Relaxed point defects in LiMgBO3 (C2/c)

Each is one defect in a periodic cell, named by the atoms that it adds and removes. Nearby atoms may have rearranged, and its site needn't be the most stable one. Unless it was free, the lattice is the bulk crystal's, which may come from another functional.

Mg in place of one B atom (B15Li16Mg17O48, charge -1), loosely relaxed in r2SCAN:
96
Lattice="10.2183 0 0.9039 5.1091 -8.9475 0.452 -4.0349 0 -10.2786" pbc="T T T"
O 0.032 -3.063 -9.189
Mg 1.843 -2.895 -8.887
O 3.076 -7.545 -8.804
Mg -0.881 -1.466 -8.798
Mg 1.73 -6.077 -8.56
O 5.608 -2.917 -8.639
O 2.709 -4.468 -8.515
O 8.185 -7.449 -8.366
Mg 4.391 -1.385 -8.313
Li 1.789 -8.877 -8.186
B 4.352 -7.483 -8.246
Mg 6.896 -5.982 -8.081
Li 4.447 -4.454 -8.135
O 5.021 -8.655 -8.015
B 6.836 -2.948 -8.002
O 2.517 -1.421 -7.992
O 4.951 -6.291 -7.868
B 9.449 -7.393 -7.79
Li 6.885 -8.771 -7.732
O 7.423 -4.151 -7.746
O 10.201 -8.522 -7.604
O 7.401 -1.751 -7.582
Li 9.306 -4.372 -7.525
O 9.948 -6.169 -7.382
O -0.746 -1.745 -6.576
Li 2.482 -4.414 -6.534
O 1.786 -6.272 -6.406
B -0.156 -2.959 -6.258
O 4.478 -1.74 -6.104
Li 4.929 -8.891 -5.967
B 2.387 -7.447 -5.993
O 4.298 -4.137 -5.992
Mg 2.455 -1.464 -6.031
O 6.958 -6.235 -5.945
Mg 4.979 -5.964 -5.751
O 1.158 -3 -5.789
Li 7.49 -4.41 -5.739
B 4.983 -2.975 -5.749
Li 10.087 -8.859 -5.491
O 6.737 -8.573 -5.5
O 3.674 -7.427 -5.476
B 7.485 -7.429 -5.472
O 9.344 -4.121 -5.478
Mg 7.505 -1.54 -5.462
Mg 10.054 -5.929 -5.282
O 11.958 -8.649 -5.23
O 6.247 -3.043 -5.166
O 8.796 -7.459 -5.004
O 2.53 -1.509 -3.927
O 5.088 -5.974 -3.676
Mg 1.25 -3.001 -3.716
O -0.666 -0.327 -3.705
Li 1.233 -0.026 -3.669
Mg 3.76 -7.442 -3.435
O 1.919 -4.814 -3.416
O 7.585 -1.554 -3.361
B 3.796 -1.498 -3.365
O 10.15 -5.93 -3.212
Li 3.799 -4.557 -3.188
O 4.47 -0.318 -3.189
B 6.358 -5.987 -3.098
Mg 6.308 -3.039 -3.112
Mg 8.895 -7.438 -2.944
O 7.031 -4.82 -2.896
O 4.359 -2.7 -2.928
B 8.897 -1.522 -2.904
Li 6.344 -0.083 -2.942
O 6.925 -7.206 -2.732
B 11.441 -5.976 -2.702
Li 8.868 -4.538 -2.609
O 9.511 -2.705 -2.508
O 11.99 -7.194 -2.325
O 1.372 -2.739 -1.521
O 3.807 -7.242 -1.351
O 1.046 -0.361 -1.346
O 3.755 -4.871 -1.21
B 1.828 -1.463 -1.178
Li 4.445 -0.051 -1.149
B 4.402 -6.045 -0.954
O 6.301 -0.31 -0.915
O 8.956 -7.167 -0.823
Mg 4.199 -2.99 -0.849
O 6.285 -2.704 -0.761
Li 9.489 -0.08 -0.771
O 3.104 -1.301 -0.672
Mg 6.97 -7.538 -0.609
O 8.899 -4.773 -0.61
B 6.949 -1.474 -0.623
Li 12.094 -4.587 -0.501
O 5.644 -6.087 -0.353
B 9.539 -5.966 -0.426
Mg 9.59 -2.938 -0.389
Li 6.973 -4.59 -0.324
Mg 12.089 -7.461 -0.153
O 8.257 -1.466 -0.169
O 10.824 -5.968 0.116

B in place of one O atom (B17Li16Mg16O47, charge +1), loosely relaxed in r2SCAN:
96
Lattice="10.2183 0 0.9039 5.1091 -8.9475 0.452 -4.0349 0 -10.2786" pbc="T T T"
Li -3.416 -0.105 -9.217
Mg 1.409 -5.435 -9.024
O 0.498 -3.136 -9.036
Mg -0.775 -1.559 -8.74
O 5.582 -2.964 -8.597
B 1.774 -2.909 -8.487
Mg 4.249 -1.492 -8.35
O 8.113 -7.501 -8.344
O 2.548 -4.017 -8.293
Mg 6.867 -5.99 -8.065
O 2.224 -1.663 -8.116
O 4.871 -8.655 -7.983
Li 4.368 -4.42 -8.039
B 6.842 -2.982 -8.018
B 2.655 -6.896 -7.873
Li 6.781 -8.824 -7.8
B 4.238 -7.478 -7.82
B 9.4 -7.452 -7.822
O 7.471 -4.171 -7.773
O 4.912 -6.261 -7.719
O 7.458 -1.791 -7.651
O 10.092 -8.613 -7.621
O 9.922 -6.198 -7.463
Li 9.269 -4.385 -7.466
O 2.018 -6.347 -6.676
O -0.708 -1.839 -6.631
Li 2.443 -4.378 -6.311
Li -0.173 -0.032 -6.283
B -0.122 -3.031 -6.224
O 4.369 -1.793 -6.24
B 2.643 -7.602 -6.123
Mg 2.424 -1.507 -5.973
O 6.977 -6.264 -5.91
O 4.26 -4.163 -5.912
B 4.938 -2.98 -5.788
Li 7.509 -4.441 -5.651
O 1.164 -3.025 -5.703
Li 10.155 -8.932 -5.627
O 6.774 -8.631 -5.608
Mg 5.024 -5.945 -5.625
B 7.526 -7.475 -5.526
O 9.426 -4.214 -5.506
Mg 7.535 -1.547 -5.536
Mg 10.117 -6.056 -5.37
O 12.017 -8.669 -5.252
O 3.775 -7.472 -5.338
O 6.216 -2.98 -5.243
O 8.833 -7.54 -5.066
O 2.529 -1.467 -3.914
O 5.072 -5.944 -3.586
Mg 1.248 -2.943 -3.605
O -0.565 -0.359 -3.621
Li 6.402 -8.913 -3.447
O 1.875 -4.791 -3.363
B 3.8 -1.505 -3.354
O 7.66 -1.487 -3.445
Mg 3.785 -7.479 -3.344
O 10.25 -6.032 -3.33
Li 3.752 -4.525 -3.213
Mg 6.341 -2.966 -3.2
O 4.496 -0.347 -3.15
B 6.389 -5.967 -3.142
Mg 8.94 -7.481 -2.98
O 7.103 -4.799 -3.048
O 4.346 -2.728 -2.97
B 8.938 -1.526 -2.905
Li 6.368 -0.068 -2.935
O 6.958 -7.196 -2.797
Li 8.989 -4.561 -2.814
B 11.478 -5.995 -2.678
O 9.489 -2.74 -2.523
O 12.035 -7.182 -2.231
O 1.274 -2.618 -1.486
O 3.85 -7.217 -1.278
O 3.647 -4.814 -1.086
Li 7.073 -4.505 -1.069
O 6.389 -2.726 -1.079
Li 4.414 -0.073 -1.105
B 4.373 -5.965 -1.034
B 1.852 -1.463 -0.978
Mg 4.403 -2.994 -0.888
O 1.149 -0.271 -0.885
O 6.272 -0.339 -0.857
O 8.922 -7.194 -0.81
Mg 6.946 -7.399 -0.727
O 8.872 -4.807 -0.661
B 6.952 -1.51 -0.684
Li 9.572 -0.106 -0.679
O 5.712 -5.847 -0.627
O 3.168 -1.495 -0.525
B 9.51 -5.992 -0.417
Li 12.017 -4.533 -0.426
Mg 9.525 -2.978 -0.384
Mg 12.074 -7.471 -0.134
O 8.23 -1.493 -0.133
O 10.773 -5.989 0.159

B in place of one O atom (B17Li16Mg16O47, charge +3), loosely relaxed in r2SCAN:
96
Lattice="10.2183 0 0.9039 5.1091 -8.9475 0.452 -4.0349 0 -10.2786" pbc="T T T"
O 0.524 -3.149 -9.003
Mg 1.718 -5.846 -8.6
O 5.649 -3.011 -8.568
Mg -0.677 -1.622 -8.648
B 1.797 -3.016 -8.479
B 4.428 -7.473 -8.413
O 8.15 -7.457 -8.362
Li -0.834 -4.449 -8.426
O 7.694 -4.181 -8.276
O 2.582 -4.126 -8.33
Mg 4.257 -1.649 -8.214
Mg 6.871 -5.953 -8.058
B 6.973 -3.02 -8.144
O 2.255 -1.771 -8.056
O 4.927 -8.665 -8.001
Li 4.399 -4.413 -8.032
O 4.83 -6.273 -7.896
Li 6.881 -8.887 -7.817
B 9.423 -7.457 -7.799
Li 6.778 -0.155 -7.774
O 10.088 -8.679 -7.726
O 7.556 -1.863 -7.636
O 10.025 -6.278 -7.422
O 1.91 -6.26 -6.552
O -0.63 -1.778 -6.568
Li 2.484 -4.41 -6.282
B -0.118 -3.017 -6.181
O 4.394 -1.774 -6.182
Li 4.935 -8.868 -6.068
B 2.43 -7.473 -6.109
O 6.917 -6.222 -5.98
O 4.36 -4.154 -5.996
Mg 2.415 -1.562 -6.007
Mg 4.927 -5.988 -5.754
B 5.001 -2.963 -5.77
O 6.812 -8.616 -5.715
B 7.514 -7.424 -5.606
O 1.163 -3.076 -5.639
Li 10.073 -8.91 -5.528
O 3.666 -7.496 -5.477
O 9.363 -4.161 -5.484
Mg 7.603 -1.508 -5.491
O 11.98 -8.646 -5.434
Mg 10.137 -5.967 -5.284
Li 7.48 -4.493 -5.236
O 6.257 -2.919 -5.178
O 8.808 -7.451 -5.109
Li 6.421 -8.893 -3.853
O 2.525 -1.389 -3.948
O 4.973 -5.958 -3.632
Mg 1.255 -2.853 -3.56
Mg 3.658 -7.476 -3.5
O -0.447 -0.209 -3.486
B 3.781 -1.471 -3.359
O 7.742 -1.309 -3.385
B 6.311 -5.937 -3.261
O 10.146 -5.979 -3.187
Mg 6.334 -2.882 -3.152
Mg 8.842 -7.47 -3.071
O 7.034 -4.786 -3.119
O 1.722 -4.697 -3.099
Li 3.679 -4.538 -3.063
O 4.49 -0.299 -3.147
O 6.878 -7.198 -2.983
O 4.296 -2.689 -2.934
Li 6.363 -0.01 -2.909
B 9.005 -1.381 -2.801
Li 8.944 -4.47 -2.731
B 11.374 -5.897 -2.538
O 9.512 -2.612 -2.43
O 12.004 -7.102 -2.204
Mg 5.721 -7.92 -1.6
O 1.184 -2.095 -1.383
O 3.874 -7.276 -1.191
Li 4.547 -0.217 -1.216
O 6.382 -2.737 -1.099
O 3.719 -4.868 -1.014
Li 6.974 -4.623 -0.931
O 6.357 -0.329 -0.861
B 4.402 -6.007 -0.808
Mg 4.453 -3.062 -0.789
B 2.065 -1.245 -0.839
O 8.623 -7.194 -0.667
O 8.839 -4.772 -0.668
B 6.944 -1.552 -0.641
O 3.336 -1.491 -0.452
O 5.722 -6.088 -0.355
B 9.401 -5.942 -0.361
Mg 9.541 -2.91 -0.356
O 6.829 -8.749 -0.194
Mg 12.042 -7.42 -0.17
Li 12.032 -4.51 -0.066
O 8.154 -1.602 0.022
O 10.635 -6.122 0.152
B 7.761 -7.741 0.272
Li 13.951 -8.898 0.689

B in place of one O atom (B17Li16Mg16O47, charge +5), loosely relaxed in r2SCAN:
96
Lattice="10.2183 0 0.9039 5.1091 -8.9475 0.452 -4.0349 0 -10.2786" pbc="T T T"
Li -3.2 -0.046 -9.207
B 1.729 -2.495 -9.108
Li -0.723 -4.508 -8.972
O 0.505 -3.057 -8.966
O 3.11 -7.37 -8.812
Li 4.713 -4.594 -8.77
Mg -0.777 -1.505 -8.72
Mg 1.572 -6.268 -8.611
O 5.649 -2.928 -8.61
O 8.186 -7.584 -8.446
Mg 4.404 -1.43 -8.363
B 4.372 -7.409 -8.234
O 2.418 -1.748 -8.217
Mg 7 -6.04 -8.137
O 4.95 -8.616 -7.956
O 7.63 -4.13 -8.026
B 6.904 -2.953 -8.035
B 9.431 -7.491 -7.863
O 5.013 -6.211 -7.873
Li 6.843 -8.812 -7.772
O 10.261 -8.574 -7.706
O 7.46 -1.783 -7.481
O 9.885 -6.245 -7.393
O -0.509 -1.776 -6.603
O 1.795 -5.739 -6.498
B -0.147 -3.066 -6.355
O 4.325 -1.833 -6.262
B 2.185 -4.386 -6.232
B 2.457 -7.145 -6.052
Li 7.581 -4.367 -6.052
O 3.555 -4.177 -6.107
O 1.315 -3.32 -6.101
O 7.141 -6.233 -6.028
B 4.604 -3.114 -5.983
Mg 2.358 -1.48 -6.039
Li 5.011 -8.797 -5.941
Mg 5.252 -5.791 -5.877
O 6.825 -8.603 -5.785
Li 10.128 -8.857 -5.617
B 7.58 -7.481 -5.585
O 5.771 -3.663 -5.554
Mg 7.689 -1.188 -5.583
O 3.673 -7.021 -5.495
O 11.968 -8.245 -5.356
Mg 9.875 -5.978 -5.324
O 9.27 -4.124 -5.349
O 8.826 -7.585 -5.005
Li 3.398 -5.357 -4.571
O 2.496 -1.62 -3.994
O -0.746 -0.362 -3.887
O 4.992 -5.813 -3.676
O 7.547 -1.684 -3.656
O 1.969 -4.822 -3.603
Mg 6.178 -3.156 -3.636
Mg 1.239 -3.014 -3.454
Li 1.191 -0.086 -3.506
B 3.749 -1.545 -3.367
Mg 3.823 -7.462 -3.349
O 10.154 -5.954 -3.262
O 4.379 -0.364 -3.157
B 6.28 -5.917 -3.106
Li 8.862 -4.445 -3.129
B 8.848 -1.581 -3.062
Mg 8.857 -7.46 -2.959
O 6.968 -4.745 -2.866
O 4.367 -2.743 -2.899
Li 6.296 -0.122 -2.937
O 6.804 -7.152 -2.77
B 11.421 -5.998 -2.727
Li 3.636 -4.515 -2.687
O 9.484 -2.721 -2.574
O 12.032 -7.179 -2.34
O 1.315 -2.686 -1.481
O 3.866 -7.135 -1.312
O 1.159 -0.295 -1.189
B 1.855 -1.468 -1.055
Li 4.387 -0.039 -1.141
O 6.3 -0.343 -0.959
O 8.95 -7.136 -0.892
Li 6.99 -4.546 -0.94
B 4.375 -5.954 -0.81
O 3.628 -4.786 -0.834
Mg 4.339 -2.94 -0.85
Mg 7 -7.395 -0.657
Mg 9.536 -2.929 -0.461
O 3.121 -1.463 -0.474
B 7.01 -1.372 -0.491
B 9.509 -5.959 -0.425
O 8.779 -4.776 -0.39
Mg 12.077 -7.431 -0.25
O 5.665 -5.909 -0.278
O 6.273 -2.614 -0.19
O 8.322 -1.393 -0.163
Li 14.653 -8.935 -0.106
O 10.805 -5.951 0.084
Li 11.945 -4.408 0.155

B in place of one O atom (B17Li16Mg16O47, charge -1), loosely relaxed in r2SCAN:
96
Lattice="10.2183 0 0.9039 5.1091 -8.9475 0.452 -4.0349 0 -10.2786" pbc="T T T"
O 0.498 -2.977 -9.041
O 2.759 -7.738 -8.878
Mg -0.851 -1.529 -8.779
B 4.065 -7.571 -8.457
B 4.9 -6.212 -8.465
Mg 1.772 -6.013 -8.538
Li -0.717 -4.371 -8.451
B 1.766 -2.965 -8.478
O 5.633 -2.895 -8.526
O 8.16 -7.42 -8.409
Mg 7.054 -5.763 -8.27
O 2.433 -4.144 -8.257
Mg 4.288 -1.448 -8.318
O 4.876 -8.649 -8.086
O 2.327 -1.748 -8.095
B 6.91 -2.863 -7.989
Li 6.811 -8.801 -7.86
Li 4.334 -4.171 -7.902
O 7.686 -3.982 -7.867
B 9.401 -7.418 -7.793
O 10.016 -8.603 -7.511
O 7.413 -1.658 -7.548
O 9.986 -6.213 -7.416
Li 11.817 -8.898 -7.193
O -0.734 -1.761 -6.623
O 1.831 -6.246 -6.418
Li 2.371 -4.419 -6.166
B -0.16 -2.963 -6.237
O 4.374 -1.75 -6.155
Li 4.934 -8.853 -6.088
B 2.391 -7.443 -5.985
O 6.977 -6.204 -6.012
Mg 2.393 -1.469 -5.97
Mg 4.982 -5.958 -5.887
O 4.231 -4.114 -5.882
O 6.818 -8.586 -5.791
Li 7.525 -4.386 -5.77
O 1.117 -2.964 -5.692
B 4.937 -2.948 -5.735
B 7.507 -7.411 -5.58
O 3.689 -7.458 -5.493
O 9.405 -4.147 -5.541
Mg 7.518 -1.47 -5.463
Li 10.005 -8.87 -5.431
Mg 10.07 -5.971 -5.261
O 11.886 -8.606 -5.185
O 6.231 -2.979 -5.227
O 8.762 -7.438 -4.983
O 2.522 -1.512 -3.907
O 5.104 -5.968 -3.737
Mg 1.208 -2.996 -3.636
O -0.622 -0.37 -3.642
O 1.968 -4.806 -3.481
Mg 3.826 -7.464 -3.441
B 3.807 -1.512 -3.37
O 7.624 -1.515 -3.416
Li 1.256 -0.089 -3.392
Li 3.837 -4.533 -3.316
O 10.192 -5.957 -3.216
O 4.486 -0.337 -3.208
B 6.361 -5.992 -3.147
Mg 6.359 -3.01 -3.148
O 4.379 -2.716 -2.964
Mg 8.909 -7.43 -2.857
O 7.045 -4.826 -2.909
B 8.908 -1.548 -2.881
Li 6.354 -0.067 -2.938
O 6.901 -7.209 -2.753
B 11.477 -5.981 -2.688
O 9.449 -2.761 -2.471
Li 8.904 -4.654 -2.446
O 12.066 -7.192 -2.334
O 1.293 -2.761 -1.524
O 1.207 -0.376 -1.417
O 3.903 -7.213 -1.311
B 1.861 -1.544 -1.161
O 3.767 -4.824 -1.111
Li 4.419 -0.069 -1.073
O 6.4 -2.719 -1.031
B 4.446 -5.993 -0.907
O 6.32 -0.329 -0.86
O 8.968 -7.232 -0.819
Li 6.971 -4.556 -0.786
Mg 4.425 -3.005 -0.838
B 6.981 -1.511 -0.655
Li 9.557 -0.115 -0.712
Mg 6.983 -7.491 -0.642
Li 12.142 -4.572 -0.568
O 3.121 -1.532 -0.569
O 8.764 -4.838 -0.404
O 5.711 -5.964 -0.332
Mg 9.54 -3.061 -0.3
Mg 12.115 -7.433 -0.216
O 8.26 -1.505 -0.099
B 9.455 -6.074 0.035
O 10.94 -5.901 -0.035

B in place of one O atom (B17Li16Mg16O47, charge -3), loosely relaxed in r2SCAN:
96
Lattice="10.2183 0 0.9039 5.1091 -8.9475 0.452 -4.0349 0 -10.2786" pbc="T T T"
O 0.427 -2.797 -9.023
Mg -0.984 -1.064 -8.848
O 5.678 -8.175 -8.65
O 5.572 -3.075 -8.604
O 8.286 -7.393 -8.498
Li -0.76 -4.353 -8.518
B 1.703 -2.93 -8.491
Mg 1.801 -6.095 -8.363
O 2.306 -4.148 -8.313
Mg 4.339 -1.544 -8.295
B 4.593 -7.368 -8.225
Mg 6.853 -6.107 -8.198
B 3.099 -7.923 -8.122
O 2.385 -1.781 -8.084
Li 4.23 -4.41 -8.037
O 7.565 -4.281 -7.963
B 6.854 -3.115 -8.039
Li 7.13 -8.87 -7.898
B 9.46 -7.429 -7.786
O 4.996 -6.054 -7.799
O 9.97 -8.66 -7.47
O 7.367 -1.955 -7.53
Li 6.62 -0.128 -7.503
O 10.014 -6.236 -7.364
O -0.707 -1.702 -6.582
B 2.511 -7.537 -6.421
O 1.783 -6.194 -6.299
B -0.17 -2.929 -6.25
Li 2.341 -4.436 -6.203
O 4.383 -1.77 -6.164
Li 4.893 -8.8 -5.985
Mg 2.4 -1.492 -5.989
O 6.926 -6.234 -5.928
Li 7.496 -4.425 -5.853
O 4.194 -4.12 -5.939
O 6.846 -8.62 -5.814
Mg 4.9 -5.964 -5.779
B 4.923 -2.982 -5.756
O 1.113 -2.978 -5.697
B 7.494 -7.431 -5.544
O 9.363 -4.104 -5.547
Mg 7.521 -1.491 -5.523
Li 9.985 -8.884 -5.387
O 3.687 -7.468 -5.446
Mg 10.086 -5.965 -5.26
O 6.201 -3.025 -5.211
O 11.795 -8.661 -5.052
O 8.772 -7.437 -5.006
O 2.505 -1.492 -3.907
O 5.011 -5.867 -3.684
Mg 1.233 -2.991 -3.639
O -0.677 -0.322 -3.63
Mg 3.747 -7.42 -3.491
O 1.912 -4.803 -3.377
B 3.805 -1.475 -3.385
O 7.624 -1.548 -3.446
Li 1.207 -0.032 -3.384
O 4.509 -0.316 -3.34
B 6.316 -5.972 -3.206
O 10.133 -5.929 -3.179
Mg 6.31 -2.984 -3.151
Li 11.498 -8.854 -3.113
Li 3.779 -4.525 -3.1
O 6.869 -7.202 -3.008
Mg 8.826 -7.452 -2.932
O 7.007 -4.807 -2.925
O 4.342 -2.681 -2.929
B 8.894 -1.511 -2.908
B 11.438 -5.976 -2.69
Li 8.863 -4.535 -2.67
O 9.493 -2.706 -2.5
O 11.988 -7.183 -2.291
O 1.321 -2.749 -1.503
O 1.161 -0.361 -1.452
O 3.841 -7.167 -1.356
B 1.86 -1.501 -1.185
O 3.82 -4.786 -1.037
O 6.431 -2.753 -1.022
O 8.836 -7.163 -0.898
B 4.464 -6.009 -0.892
Li 6.945 -4.658 -0.886
Mg 4.431 -2.912 -0.786
O 6.32 -0.373 -0.82
O 8.828 -4.785 -0.661
B 6.995 -1.529 -0.653
Li 9.527 -0.047 -0.731
O 3.128 -1.42 -0.635
B 9.469 -5.987 -0.502
Li 12.114 -4.583 -0.382
Mg 9.555 -3.004 -0.379
O 5.724 -6.073 -0.335
Li 9.604 -8.821 -0.222
Mg 12.081 -7.484 -0.234
Mg 6.978 -7.673 -0.089
O 8.287 -1.508 -0.104
O 10.77 -5.99 -0.012

B in place of one O atom (B17Li16Mg16O47, charge +2, atomic moments summing to 0.5 μB), loosely relaxed in r2SCAN:
96
Lattice="10.2183 0 0.9039 5.1091 -8.9475 0.452 -4.0349 0 -10.2786" pbc="T T T"
O 0.534 -3.154 -8.997
Mg 1.851 -5.977 -8.676
Li -3.369 -0.098 -8.719
O 5.658 -3.013 -8.577
Mg -0.682 -1.644 -8.631
Li -0.79 -4.489 -8.451
B 1.81 -3.058 -8.479
B 4.52 -7.595 -8.448
O 8.174 -7.459 -8.366
O 2.584 -4.18 -8.356
O 7.687 -4.193 -8.219
Mg 4.278 -1.651 -8.217
Mg 6.872 -5.977 -8.062
Li 4.418 -4.473 -8.09
B 6.973 -3.025 -8.123
O 2.289 -1.822 -8.038
O 4.893 -6.349 -7.902
Li 6.878 -8.92 -7.777
O 4.948 -8.744 -7.845
O 10.109 -8.698 -7.751
B 9.457 -7.467 -7.818
O 7.545 -1.861 -7.62
O 10.094 -6.308 -7.445
O 1.931 -6.265 -6.511
O -0.654 -1.823 -6.527
Li 2.49 -4.431 -6.314
B -0.115 -3.052 -6.17
O 4.405 -1.785 -6.177
B 2.442 -7.485 -6.09
Li 4.942 -8.914 -5.994
O 6.93 -6.248 -5.962
O 4.378 -4.17 -6.039
Mg 2.424 -1.583 -5.99
Mg 4.926 -6.028 -5.807
B 5.012 -2.982 -5.787
O 6.839 -8.643 -5.677
B 7.531 -7.445 -5.578
O 1.171 -3.097 -5.635
Li 10.083 -8.916 -5.536
O 9.388 -4.205 -5.493
Mg 7.592 -1.506 -5.493
O 11.973 -8.648 -5.425
O 3.673 -7.525 -5.449
Mg 10.168 -5.998 -5.293
Li 7.498 -4.508 -5.259
O 6.265 -2.938 -5.188
O 8.828 -7.467 -5.087
O 2.526 -1.399 -3.938
Li 6.409 -8.899 -3.803
O 4.953 -5.899 -3.649
Mg 3.667 -7.448 -3.475
Mg 1.241 -2.845 -3.549
O -0.474 -0.196 -3.487
O 7.714 -1.307 -3.379
B 6.292 -5.906 -3.29
B 3.778 -1.457 -3.335
O 10.132 -5.973 -3.187
Mg 6.331 -2.877 -3.159
O 7.041 -4.771 -3.135
O 1.712 -4.69 -3.133
Li 3.649 -4.505 -3.086
O 4.454 -0.275 -3.092
Mg 8.811 -7.436 -3.003
O 6.839 -7.179 -3.03
O 4.307 -2.68 -2.946
Li 6.333 -0.003 -2.884
B 8.987 -1.363 -2.81
Li 8.946 -4.458 -2.725
B 11.364 -5.893 -2.552
O 9.498 -2.597 -2.449
O 11.996 -7.096 -2.212
Mg 5.79 -7.756 -1.503
O 1.206 -2.151 -1.395
O 3.852 -7.235 -1.216
O 6.372 -2.719 -1.102
Li 4.478 -0.131 -1.116
O 3.59 -4.824 -1.028
B 4.327 -5.933 -0.862
Li 6.995 -4.593 -0.938
B 2.065 -1.255 -0.853
Mg 4.443 -3.066 -0.783
O 6.331 -0.312 -0.84
O 8.533 -7.068 -0.737
O 8.863 -4.697 -0.673
B 6.926 -1.534 -0.637
O 5.654 -5.945 -0.481
B 9.361 -5.912 -0.388
Mg 9.546 -2.87 -0.364
O 3.325 -1.518 -0.43
O 6.842 -8.789 -0.234
Mg 12.021 -7.394 -0.176
Li 11.949 -4.453 -0.078
O 8.143 -1.581 0.015
O 10.603 -6.111 0.136
B 7.758 -7.706 0.343
Li 13.96 -8.881 0.642

B in place of one O atom (B17Li16Mg16O47, charge +4, atomic moments summing to 0.5 μB), relaxed in r2SCAN:
96
Lattice="10.2183 0 0.9039 5.1091 -8.9475 0.452 -4.0349 0 -10.2786" pbc="T T T"
B 1.717 -2.501 -9.118
Li -0.731 -4.519 -8.99
O 0.472 -3.026 -9.008
O 3.064 -7.351 -8.785
Mg -0.79 -1.479 -8.757
Li 4.579 -4.555 -8.702
Mg 1.716 -5.958 -8.61
O 5.647 -2.935 -8.588
O 8.233 -7.483 -8.436
Li 1.821 -8.834 -8.314
O 2.392 -1.717 -8.25
Mg 4.393 -1.438 -8.348
B 4.346 -7.387 -8.241
Mg 6.958 -6.011 -8.147
O 4.953 -8.593 -8.001
O 7.634 -4.127 -8.018
B 6.909 -2.952 -8.027
O 4.984 -6.195 -7.879
Li 6.882 -8.779 -7.801
B 9.475 -7.453 -7.816
O 10.174 -8.6 -7.578
O 7.47 -1.786 -7.465
O 10.017 -6.228 -7.389
B 2.28 -4.426 -6.606
O -0.449 -1.789 -6.595
O 1.847 -5.884 -6.364
B -0.072 -3.097 -6.384
O 4.283 -1.857 -6.27
O 1.364 -3.382 -6.163
O 3.643 -4.226 -6.128
Mg 2.312 -1.525 -6.069
Li 5.042 -8.767 -6.013
B 2.487 -7.224 -6.037
O 7.087 -6.235 -6.036
Li 7.595 -4.398 -6.042
B 4.611 -3.133 -5.997
O 6.868 -8.613 -5.806
Mg 5.2 -5.762 -5.849
B 7.578 -7.462 -5.595
O 5.817 -3.602 -5.55
Li 10.08 -8.888 -5.548
O 3.725 -7.138 -5.482
Mg 7.736 -1.289 -5.54
O 12.029 -8.366 -5.347
Mg 9.978 -5.972 -5.3
O 9.296 -4.128 -5.349
O 8.823 -7.517 -5
Li 3.143 -5.385 -4.693
O 2.483 -1.615 -4
O -0.778 -0.377 -3.758
O 4.966 -5.771 -3.692
Mg 6.164 -3.157 -3.631
O 7.554 -1.707 -3.609
Mg 1.247 -3.029 -3.46
Li 1.195 -0.092 -3.46
Mg 3.846 -7.452 -3.376
O 1.938 -4.839 -3.427
B 3.738 -1.532 -3.383
O 10.146 -5.951 -3.207
Li 8.871 -4.429 -3.208
O 4.37 -0.346 -3.187
B 6.261 -5.904 -3.132
Mg 8.822 -7.43 -2.956
B 8.844 -1.602 -3
O 6.977 -4.747 -2.891
O 4.364 -2.721 -2.9
Li 6.301 -0.118 -2.935
O 6.774 -7.142 -2.803
B 11.404 -6.007 -2.651
Li 3.687 -4.53 -2.748
O 9.49 -2.744 -2.541
O 12.042 -7.2 -2.333
O 1.309 -2.692 -1.47
O 1.178 -0.301 -1.355
O 3.892 -7.14 -1.323
B 1.851 -1.457 -1.098
Li 4.383 -0.016 -1.145
Li 7.002 -4.54 -0.969
O 8.888 -7.132 -0.881
O 3.629 -4.796 -0.857
Mg 4.307 -2.936 -0.855
O 6.308 -0.336 -0.936
B 4.394 -5.953 -0.828
Li 9.551 -0.044 -0.723
Mg 6.94 -7.412 -0.628
O 3.111 -1.428 -0.504
B 7.009 -1.382 -0.48
B 9.469 -5.967 -0.403
Mg 9.539 -2.956 -0.419
O 5.687 -5.869 -0.32
O 8.754 -4.781 -0.336
Mg 12.106 -7.428 -0.223
O 6.262 -2.622 -0.211
O 8.322 -1.411 -0.153
Li 11.954 -4.459 0.023
O 10.777 -5.981 0.073
